Relaxed structures from a DFT study of CF2 adsorbed on fluorinated β-Ga2O3(010), with 2.9 terminal F and 8.7 bridging F per nm²

They can include metastable forms and reference structures, such as a clean host or a free molecule. Learned potentials proposed many of the starting structures, and made any amorphous part.

A slab (CF34Ga48O56), relaxed in r2SCAN+rVV10 with the first 48 atoms held:
139
Lattice="11.595 0 0 -2.9132 11.8541 0 0 0 27" pbc="T T F"
F 0.421 1.846 5.002
F 6.207 1.847 5.006
F 2.45 10.017 5.001
F 8.243 10.016 5
F 1.438 5.93 5.186
F 7.235 5.929 5.186
F 4.337 5.929 5.371
F 10.134 5.93 5.371
Ga 0.072 5.023 6.224
Ga 5.868 5.022 6.224
Ga 2.802 6.839 6.224
Ga 8.6 6.838 6.224
F 1.545 0.019 6.572
F 7.342 0.02 6.572
Ga 1.179 1.976 6.566
Ga 6.975 1.976 6.567
O 1.456 3.825 6.609
F 4.438 3.794 6.647
O 7.253 3.825 6.608
F 10.237 3.793 6.646
O 1.418 8.035 6.608
O 7.216 8.034 6.609
F -1.565 8.067 6.646
F 4.232 8.066 6.645
Ga 1.692 9.885 6.566
Ga 7.489 9.884 6.566
F 1.327 11.842 6.574
F 7.125 11.844 6.573
O 0.003 5.939 7.832
O 2.871 5.923 7.832
O 5.801 5.938 7.832
O 8.669 5.922 7.832
O 2.711 2.022 7.922
O 8.508 2.022 7.923
Ga 2.882 4.02 7.894
Ga 8.68 4.019 7.893
Ga -0.009 7.841 7.893
Ga 5.79 7.84 7.894
O 0.161 9.838 7.921
O 5.959 9.839 7.92
Ga 4.268 1.071 8.055
Ga 10.066 1.071 8.054
O 0.104 1.823 8.086
O 5.9 1.823 8.087
O 2.77 10.037 8.085
O 8.567 10.038 8.085
Ga -1.396 10.79 8.053
Ga 4.402 10.79 8.053
Ga -0.035 4.849 9.323
Ga 5.764 4.854 9.329
Ga 2.906 7.014 9.317
Ga 8.704 7.009 9.323
O 4.161 3.97 9.374
O 9.954 3.969 9.376
O -1.286 7.887 9.373
O 4.514 7.886 9.374
O 7.333 3.846 9.475
O 1.54 3.851 9.47
O 1.334 8.012 9.47
O 7.132 8.009 9.468
O 4.261 0.062 9.589
O 10.064 0.065 9.588
Ga 1.342 1.861 9.561
Ga 7.136 1.853 9.568
Ga 1.535 10.004 9.561
Ga 7.323 10.005 9.554
O -1.393 11.803 9.586
O 4.405 11.794 9.598
Ga 2.991 4.075 10.89
Ga 8.778 4.072 10.894
O 0.064 5.868 10.867
O 5.857 5.872 10.877
O 2.809 5.987 10.856
O 8.6 5.983 10.862
Ga -0.119 7.782 10.892
Ga 5.685 7.787 10.892
O 2.79 2.088 10.987
O 8.582 2.086 10.991
O 0.078 9.775 10.979
O 5.879 9.777 10.967
Ga 4.359 1.081 11.133
Ga 10.162 1.097 11.124
O 5.97 1.949 11.092
O 0.173 1.975 11.078
O 2.702 9.901 11.076
O 8.505 9.892 11.067
Ga -1.489 10.781 11.127
Ga 4.309 10.786 11.159
O 4.222 4.113 12.372
O 10.012 4.118 12.375
Ga 0.053 4.862 12.404
Ga 5.851 4.872 12.42
Ga 2.801 7.007 12.377
Ga 8.601 6.991 12.398
O -1.362 7.741 12.366
O 4.437 7.753 12.372
O 1.61 3.91 12.54
O 1.241 7.946 12.519
O 7.041 7.937 12.528
Ga 7.235 9.957 12.532
O 1.458 0.013 12.619
O 10.14 0.007 12.606
Ga 1.443 1.913 12.564
Ga 7.236 1.894 12.582
O 7.399 3.908 12.551
Ga 1.419 9.947 12.551
O 1.399 11.848 12.621
O 4.331 11.847 12.674
F -0.113 2.138 13.814
F 5.678 2.137 13.827
O 8.669 2.106 13.85
O -0.007 9.75 13.84
F 2.963 9.697 13.767
F 8.782 9.713 13.794
O 5.825 9.784 13.777
O 2.871 2.107 13.855
Ga 3.134 3.955 13.881
Ga 8.931 3.954 13.889
F 0.083 5.947 13.884
F 2.778 5.927 13.858
F 8.555 5.918 13.884
F 5.835 5.955 13.917
Ga -0.286 7.904 13.881
Ga 5.512 7.944 13.882
Ga 4.252 0.899 14.233
Ga 10.05 0.901 14.222
Ga -1.391 10.946 14.225
Ga 4.409 10.904 14.304
F 2.841 11.837 15.094
F 8.677 11.846 15.076
F 8.717 0.001 15.281
F -0.035 11.852 15.27
F 9.664 4.107 15.464
F 3.869 4.151 15.453
F -1.032 7.772 15.454
C 4.716 8.076 15.754
F 3.564 7.466 15.986
F 4.391 9.496 15.957
F 5.545 7.806 16.751

A slab (CF34Ga48O56), relaxed in r2SCAN+rVV10 with the first 48 atoms held:
139
Lattice="11.595 0 0 -2.9132 11.8541 0 0 0 27" pbc="T T F"
F 0.421 1.846 5.002
F 6.207 1.847 5.006
F 2.45 10.017 5.001
F 8.243 10.016 5
F 1.438 5.93 5.186
F 7.235 5.929 5.186
F 4.337 5.929 5.371
F 10.134 5.93 5.371
Ga 0.072 5.023 6.224
Ga 5.868 5.022 6.224
Ga 2.802 6.839 6.224
Ga 8.6 6.838 6.224
F 1.545 0.019 6.572
F 7.342 0.02 6.572
Ga 1.179 1.976 6.566
Ga 6.975 1.976 6.567
O 1.456 3.825 6.609
F 4.438 3.794 6.647
O 7.253 3.825 6.608
F 10.237 3.793 6.646
O 1.418 8.035 6.608
O 7.216 8.034 6.609
F -1.565 8.067 6.646
F 4.232 8.066 6.645
Ga 1.692 9.885 6.566
Ga 7.489 9.884 6.566
F 1.327 11.842 6.574
F 7.125 11.844 6.573
O 0.003 5.939 7.832
O 2.871 5.923 7.832
O 5.801 5.938 7.832
O 8.669 5.922 7.832
O 2.711 2.022 7.922
O 8.508 2.022 7.923
Ga 2.882 4.02 7.894
Ga 8.68 4.019 7.893
Ga -0.009 7.841 7.893
Ga 5.79 7.84 7.894
O 0.161 9.838 7.921
O 5.959 9.839 7.92
Ga 4.268 1.071 8.055
Ga 10.066 1.071 8.054
O 0.104 1.823 8.086
O 5.9 1.823 8.087
O 2.77 10.037 8.085
O 8.567 10.038 8.085
Ga -1.396 10.79 8.053
Ga 4.402 10.79 8.053
Ga -0.035 4.849 9.318
Ga 5.767 4.847 9.318
Ga 2.907 7.011 9.326
Ga 8.712 7.014 9.321
O 4.16 3.973 9.369
O 9.956 3.971 9.372
O -1.281 7.902 9.375
O 4.513 7.89 9.378
O 1.54 3.849 9.463
O 7.336 3.846 9.468
O 1.343 8.024 9.476
O 7.132 8.007 9.467
O 4.264 0.075 9.612
O 10.065 0.053 9.584
Ga 1.35 1.853 9.554
Ga 7.135 1.851 9.561
Ga 1.535 10.018 9.573
Ga 7.33 9.996 9.56
O -1.393 11.796 9.586
O 4.415 11.794 9.587
O 0.068 5.891 10.845
Ga 2.982 4.075 10.874
Ga 8.783 4.075 10.889
O 5.864 5.865 10.862
O 2.817 5.992 10.874
O 8.613 5.991 10.859
Ga -0.102 7.803 10.893
Ga 5.687 7.776 10.892
O 2.792 2.081 10.983
O 8.595 2.082 10.974
O 0.094 9.785 11
O 5.884 9.762 10.988
Ga 10.159 1.074 11.123
O 5.974 1.946 11.078
O 0.164 1.966 11.062
O 2.69 9.942 11.104
O 8.504 9.878 11.076
Ga -1.49 10.768 11.123
Ga 4.319 10.778 11.134
Ga 4.365 1.072 11.19
O 4.234 4.097 12.354
O 10.03 4.122 12.361
Ga 5.872 4.843 12.386
Ga 0.053 4.892 12.379
Ga 2.82 6.992 12.417
Ga 8.624 6.991 12.398
O -1.335 7.735 12.376
O 4.456 7.728 12.382
Ga 1.421 1.909 12.532
O 1.609 3.942 12.48
O 7.438 3.915 12.509
O 7.063 7.936 12.537
O 1.453 0.006 12.603
Ga 7.263 1.896 12.552
O 1.275 7.949 12.552
Ga 7.233 9.941 12.559
Ga 1.448 9.994 12.612
O 7.231 11.842 12.612
O 4.391 11.851 12.622
O 4.337 0.057 12.75
O 2.778 2.135 13.837
O 8.687 2.105 13.834
F -0.115 2.163 13.79
F 5.753 2.165 13.753
Ga 3.105 3.949 13.815
F 3.003 9.704 13.795
F 8.787 9.711 13.809
O 0.004 9.753 13.848
Ga 8.954 3.95 13.875
F 0.12 5.935 13.883
F 2.832 5.872 13.919
F 5.888 5.908 13.88
F 8.591 5.914 13.882
Ga -0.251 7.907 13.886
Ga 5.551 7.887 13.886
O 5.824 9.733 13.859
Ga 10.077 0.913 14.218
Ga 4.463 10.944 14.243
Ga -1.387 10.952 14.215
Ga 4.235 1.032 14.373
F 0.002 0.017 15.067
F 3.09 11.806 15.15
F -0.122 11.846 15.294
F 5.88 11.848 15.275
F 3.981 3.907 15.412
F 9.665 4.09 15.465
F -0.968 7.747 15.469
F 4.816 7.716 15.461
C 4.512 2.074 16.156
F 5.645 2.479 16.576
F 3.654 2.085 17.102

A slab (CF34Ga48O56), relaxed in r2SCAN+rVV10 with the first 48 atoms held:
139
Lattice="11.595 0 0 -2.9132 11.8541 0 0 0 27" pbc="T T F"
F 0.421 1.846 5.002
F 6.207 1.847 5.006
F 2.45 10.017 5.001
F 8.243 10.016 5
F 1.438 5.93 5.186
F 7.235 5.929 5.186
F 4.337 5.929 5.371
F 10.134 5.93 5.371
Ga 0.072 5.023 6.224
Ga 5.868 5.022 6.224
Ga 2.802 6.839 6.224
Ga 8.6 6.838 6.224
F 1.545 0.019 6.572
F 7.342 0.02 6.572
Ga 1.179 1.976 6.566
Ga 6.975 1.976 6.567
O 1.456 3.825 6.609
F 4.438 3.794 6.647
O 7.253 3.825 6.608
F 10.237 3.793 6.646
O 1.418 8.035 6.608
O 7.216 8.034 6.609
F -1.565 8.067 6.646
F 4.232 8.066 6.645
Ga 1.692 9.885 6.566
Ga 7.489 9.884 6.566
F 1.327 11.842 6.574
F 7.125 11.844 6.573
O 0.003 5.939 7.832
O 2.871 5.923 7.832
O 5.801 5.938 7.832
O 8.669 5.922 7.832
O 2.711 2.022 7.922
O 8.508 2.022 7.923
Ga 2.882 4.02 7.894
Ga 8.68 4.019 7.893
Ga -0.009 7.841 7.893
Ga 5.79 7.84 7.894
O 0.161 9.838 7.921
O 5.959 9.839 7.92
Ga 4.268 1.071 8.055
Ga 10.066 1.071 8.054
O 0.104 1.823 8.086
O 5.9 1.823 8.087
O 2.77 10.037 8.085
O 8.567 10.038 8.085
Ga -1.396 10.79 8.053
Ga 4.402 10.79 8.053
Ga 5.765 4.847 9.317
Ga -0.032 4.852 9.323
Ga 2.907 7.007 9.329
Ga 8.707 7.011 9.323
O 4.157 3.975 9.375
O 9.957 3.974 9.373
O -1.283 7.892 9.376
O 4.511 7.891 9.374
O 7.337 3.849 9.47
O 1.54 3.852 9.469
O 1.339 8.015 9.474
O 7.131 8.01 9.469
O 4.267 0.066 9.599
O 10.064 0.058 9.587
Ga 1.35 1.855 9.554
Ga 7.137 1.856 9.561
Ga 1.536 10.008 9.568
Ga 7.33 10 9.561
O -1.393 11.795 9.588
O 4.41 11.798 9.588
Ga 2.986 4.074 10.893
Ga 8.79 4.078 10.891
O 0.071 5.878 10.862
O 5.863 5.874 10.855
O 2.814 5.99 10.877
O 8.608 5.993 10.867
Ga -0.107 7.789 10.894
Ga 5.681 7.786 10.889
O 2.793 2.084 10.966
O 8.593 2.085 10.978
O 0.09 9.774 10.991
O 5.881 9.772 10.987
Ga 10.161 1.08 11.127
O 0.167 1.968 11.066
O 5.969 1.959 11.077
O 2.702 9.91 11.092
O 8.499 9.884 11.078
Ga -1.49 10.763 11.123
Ga 4.312 10.779 11.132
Ga 4.362 1.075 11.16
O 4.233 4.109 12.373
O 10.034 4.12 12.366
Ga 0.071 4.87 12.398
Ga 5.87 4.854 12.376
Ga 2.821 6.989 12.42
Ga 8.619 6.999 12.403
O -1.341 7.743 12.375
O 4.45 7.747 12.373
Ga 1.436 1.903 12.531
O 1.63 3.924 12.528
O 7.43 3.915 12.518
O 7.061 7.95 12.54
O 1.445 -0.001 12.605
O 7.273 0.012 12.62
Ga 7.253 1.913 12.551
O 1.272 7.953 12.551
Ga 7.229 9.947 12.564
Ga 1.436 9.966 12.582
O 7.215 11.848 12.618
O 4.342 0.013 12.674
F -0.111 2.147 13.794
O 2.848 2.075 13.774
O 8.679 2.111 13.839
F 5.709 2.164 13.77
F 2.994 9.724 13.827
F 8.785 9.723 13.813
O 0.002 9.755 13.85
Ga 3.157 3.917 13.883
Ga 8.957 3.956 13.881
F 0.115 5.942 13.884
F 2.836 5.907 13.918
F 5.893 5.931 13.86
F 8.588 5.914 13.883
Ga -0.26 7.907 13.889
Ga 5.538 7.906 13.88
O 5.8 9.753 13.854
Ga 10.062 0.914 14.225
Ga -1.378 10.959 14.221
Ga 4.42 10.962 14.233
Ga 4.263 0.957 14.304
F 5.831 0.024 15.094
F 11.59 0.014 15.076
F 2.868 0.006 15.281
F 8.707 0.009 15.269
F 9.698 4.09 15.455
F 4.806 7.711 15.454
F -0.993 7.754 15.464
C 3.933 3.784 15.762
F 4.28 2.367 15.958
F 5.07 4.412 16.016
F 3.086 4.031 16.751
